Relaxed structures: P6422 TaSi2(0001) on Fm-3m DyH2(111)

4 cells of TaSi2(0001) on 7 of DyH2(111), with [11-20] along [2-31]; the film is strained by +1.4% and +1.4% in the plane and −0.4% along its normal. The learned potential PET-MAD placed the film on the substrate, for up to three pairs of terminations. DFT then relaxed up to 6 Å on each side of the interface, with the rest of the substrate held and the rest of the film rigid, and the same atoms of each slab alone.

The interface (28 Dy, 56 H, 48 Si and 24 Ta atoms), relaxed in r2SCAN+rVV10:
156
Lattice="-1.8273 9.4947 0 -7.309 -6.3298 0 0 0 38.4" pbc="T T F"
H -7.315 -4.216 7.503
H -5.488 -1.051 7.503
H -1.833 -1.051 7.503
H -7.315 2.114 7.503
H -3.661 2.114 7.503
H -5.488 5.279 7.503
H -1.833 5.279 7.503
Dy -5.489 -3.168 8.435
Dy -7.316 -0.003 8.435
Dy -3.662 -0.003 8.435
Dy -0.007 -0.003 8.435
Dy -5.489 3.161 8.435
Dy -1.835 3.162 8.435
Dy -3.662 6.326 8.435
H -7.321 -2.113 9.115
H -3.666 -2.113 9.115
H -5.493 1.052 9.115
H -1.839 1.052 9.115
H -7.321 4.217 9.115
H -3.666 4.217 9.115
H -1.839 7.382 9.115
H -5.49 -3.166 10.624
H -7.317 -0.001 10.624
H -3.663 -0.001 10.624
H -0.009 -0.001 10.624
H -5.49 3.164 10.624
H -1.836 3.164 10.624
H -3.663 6.329 10.624
Dy -7.316 -2.113 11.403
Dy -3.661 -2.113 11.403
Dy -5.489 1.052 11.403
Dy -1.834 1.052 11.403
Dy -7.316 4.216 11.403
Dy -3.661 4.216 11.403
Dy -1.834 7.381 11.403
H -7.317 -4.221 12.15
H -5.49 -1.056 12.15
H -1.835 -1.056 12.15
H -7.317 2.109 12.15
H -3.662 2.109 12.15
H -5.49 5.274 12.15
H -1.835 5.274 12.15
H -3.661 -2.103 13.643
H -1.822 1.034 13.637
H -5.462 1.072 13.634
H -7.299 4.222 13.626
H -7.309 -2.115 13.654
H -3.655 4.226 13.651
H -1.814 7.391 13.656
Dy -7.335 -4.258 14.334
Dy -5.456 -1.02 14.348
Dy -7.254 2.101 14.344
Dy -5.478 5.314 14.346
Dy -1.828 5.277 14.339
Dy -1.852 -1.055 14.375
Dy -3.634 2.08 14.358
H -5.508 -3.127 15.064
H -7.301 -0.004 15.138
H -5.425 3.176 15.09
H -1.825 3.167 15.139
H -1.832 9.455 15.105
H -3.648 -0.004 15.19
H -3.647 6.339 15.175
H -7.276 4.235 16.313
H -7.445 -4.343 16.573
H -5.399 -0.98 16.637
H -7.092 2.04 16.579
H -3.637 2.061 16.636
H -5.48 5.509 16.595
H -1.913 -1.031 16.666
H -3.619 4.269 16.692
H -1.818 5.286 16.653
H -1.828 7.373 16.718
H -7.321 -2.081 16.773
Dy -5.625 -3.234 17.271
Dy -8.931 3.078 17.341
Dy -5.452 3.366 17.332
Dy -7.342 0.018 17.394
Dy -1.777 3.189 17.401
Dy -3.64 0.063 17.503
Dy -3.633 6.305 17.49
H -3.975 -2.19 18.244
H -1.548 0.844 18.216
H -5.476 1.376 18.209
Si -7.378 4.279 19.669
Si -7.296 -3.12 19.798
Si -8.388 1.477 19.842
Si -4.602 4.639 19.867
Si -6.452 -0.656 20.034
Si -2.886 2.588 19.952
Ta -4.489 -2.595 20.063
Ta -1.043 0.554 20.075
Ta -5.591 1.949 20.058
Ta -1.895 5.234 20.112
Si -3.62 7.435 20.095
Si -3.726 0.01 20.241
Ta -6.458 -4.261 22.109
Si -6.57 3.129 22.114
Si -5.608 -1.649 22.185
Ta -7.397 0.5 22.193
Si -4.6 1.071 22.238
Si -1.978 1.547 22.178
Ta -3.723 3.657 22.185
Si -0.877 4.179 22.158
Si -5.458 5.76 22.155
Si -2.874 6.261 22.204
Si -1.811 8.963 22.16
Ta -2.795 -1.106 22.297
Si -6.881 -5.606 24.341
Ta -6.003 4.437 24.349
Si -6.044 -2.909 24.353
Si -3.222 -2.503 24.386
Si -7.781 -0.896 24.358
Ta -5.086 -0.31 24.368
Si -2.394 0.314 24.387
Si -6.957 1.883 24.351
Si -4.133 2.3 24.383
Ta -1.435 2.871 24.363
Si -3.295 5.018 24.369
Ta -2.349 7.622 24.354
Si -7.356 -3.144 26.538
Ta -4.63 -2.674 26.542
Si -6.475 -0.621 26.539
Si -3.702 0.02 26.538
Ta -0.975 0.491 26.542
Si -8.27 1.603 26.538
Ta -5.544 2.074 26.542
Si -2.821 2.544 26.539
Si -7.389 4.126 26.539
Si -4.616 4.768 26.538
Ta -1.889 5.238 26.542
Si -3.734 7.291 26.539
Ta -6.459 -4.257 28.698
Si -5.609 -1.637 28.695
Ta -2.804 -1.092 28.698
Ta -7.372 0.491 28.698
Si -4.565 1.032 28.694
Si -1.955 1.528 28.695
Si -6.523 3.111 28.695
Ta -3.718 3.655 28.698
Si -0.91 4.197 28.694
Si -5.478 5.779 28.694
Si -2.868 6.275 28.695
Si -1.824 8.944 28.694
Ta -5.09 -0.303 30.772
Ta -1.436 2.862 30.772
Ta -6.004 4.445 30.772
Ta -2.349 7.61 30.772
Si -6.957 -5.62 30.884
Si -5.969 -2.889 30.887
Si -3.303 -2.455 30.884
Si -7.871 -0.873 30.884
Si -2.314 0.276 30.887
Si -6.882 1.859 30.887
Si -4.216 2.292 30.884
Si -3.228 5.024 30.887

The strained slab of P6422 TaSi2(0001) alone (48 Si and 24 Ta atoms), relaxed in r2SCAN+rVV10:
72
Lattice="-1.8273 9.4947 0 -7.309 -6.3298 0 0 0 24" pbc="T T F"
Si -7.457 -3.189 6.476
Si -6.333 -0.54 6.475
Si -3.81 -0.027 6.476
Si -8.37 1.555 6.475
Si -2.671 2.62 6.476
Si -7.247 4.202 6.475
Si -4.724 4.725 6.476
Si -3.585 7.371 6.475
Ta -4.614 -2.658 6.671
Ta -0.955 0.507 6.671
Ta -5.523 2.091 6.671
Ta -1.869 5.255 6.671
Ta -6.438 -4.24 8.724
Si -5.618 -1.626 8.73
Ta -2.784 -1.075 8.723
Ta -7.351 0.507 8.725
Si -4.517 1.059 8.73
Si -1.963 1.538 8.73
Si -6.531 3.121 8.73
Ta -3.697 3.672 8.722
Si -0.863 4.223 8.731
Si -5.432 5.806 8.73
Si -2.877 6.286 8.73
Si -1.776 8.97 8.73
Si -6.856 -5.61 10.908
Si -6.019 -2.87 10.908
Si -3.202 -2.445 10.908
Si -7.77 -0.863 10.909
Ta -5.068 -0.284 10.904
Si -2.365 0.295 10.908
Si -6.933 1.878 10.909
Si -4.115 2.302 10.908
Ta -1.413 2.881 10.904
Ta -5.981 4.463 10.904
Si -3.279 5.042 10.908
Ta -2.327 7.628 10.905
Si -7.336 -3.128 13.082
Ta -4.61 -2.657 13.085
Si -6.455 -0.604 13.083
Si -3.682 0.037 13.082
Ta -0.955 0.508 13.085
Si -8.25 1.619 13.082
Ta -5.523 2.09 13.085
Si -2.8 2.561 13.083
Si -7.369 4.143 13.083
Si -4.595 4.784 13.082
Ta -1.869 5.255 13.085
Si -3.714 7.308 13.083
Ta -6.439 -4.24 15.242
Si -5.589 -1.62 15.238
Ta -2.784 -1.075 15.242
Ta -7.352 0.507 15.242
Si -4.545 1.048 15.238
Si -1.935 1.545 15.238
Si -6.503 3.127 15.238
Ta -3.698 3.672 15.242
Si -0.89 4.213 15.238
Si -5.458 5.795 15.238
Si -2.848 6.292 15.238
Si -1.804 8.96 15.238
Ta -5.07 -0.286 17.316
Ta -1.415 2.879 17.316
Ta -5.984 4.461 17.316
Ta -2.329 7.626 17.316
Si -6.937 -5.604 17.428
Si -5.949 -2.872 17.431
Si -3.282 -2.439 17.428
Si -7.85 -0.856 17.428
Si -2.294 0.293 17.431
Si -6.862 1.875 17.431
Si -4.196 2.309 17.428
Si -3.208 5.04 17.431
